Relaxed structures: Ag9In4 with Al on 5 of 16 In sites

The cell and atoms relaxed within their starting symmetry. The learned potential PET-MAD chose the sites of any additives.

The crystal (Ag36Al5In11), relaxed in r2SCAN:
{"group": "Cm", "cell": {"a": 13.868, "b": 13.886, "c": 9.796, "beta": 90.24}, "sites": [["Ag", "2a", 0.0013, 0, 0.6418], ["Ag", "2a", 0.0015, 0.5, 0.8491], ["Ag", "2a", 0.1113, 0, 0.114], ["Ag", "2a", 0.163, 0.5, 0.3333], ["Ag", "2a", 0.1726, 0, 0.8364], ["Ag", "2a", 0.1967, 0, 0.5467], ["Ag", "2a", 0.3051, 0.5, 0.5412], ["Ag", "2a", 0.3307, 0, 0.3293], ["Ag", "2a", 0.3325, 0.5, 0.8298], ["Ag", "2a", 0.394, 0.5, 0.1084], ["Ag", "2a", 0.4936, 0, 0.145], ["Ag", "2a", 0.4983, 0.5, 0.3621], ["Ag", "4b", 0.0025, 0.1065, 0.8962], ["Ag", "4b", 0.13, 0.327, 0.1931], ["Ag", "4b", 0.1733, 0.3244, 0.4979], ["Ag", "4b", 0.1745, 0.3726, 0.7989], ["Ag", "4b", 0.1853, 0.176, 0.007], ["Ag", "4b", 0.3187, 0.3219, 0.9979], ["Ag", "4b", 0.3254, 0.1744, 0.4997], ["Ag", "4b", 0.3305, 0.1243, 0.8146], ["Ag", "4b", 0.3654, 0.1692, 0.1824], ["Ag", "4b", 0.4979, 0.306, 0.4601], ["Ag", "4b", 0.4986, 0.3283, 0.1717], ["Ag", "4b", 0.4993, 0.1644, 0.6632], ["Al", "2a", 0.1047, 0.5, 0.601], ["Al", "2a", 0.3078, 0, 0.0394], ["Al", "2a", 0.3938, 0, 0.6037], ["Al", "4b", 0.4974, 0.1071, 0.389], ["In", "2a", 0.1871, 0.5, 0.0365], ["In", "4b", 0.0043, 0.3102, 0.9595], ["In", "4b", 0.14, 0.1755, 0.6927], ["In", "4b", 0.1727, 0.1387, 0.3164], ["In", "4b", 0.3238, 0.3608, 0.3097], ["In", "4b", 0.3633, 0.3236, 0.6916]]}
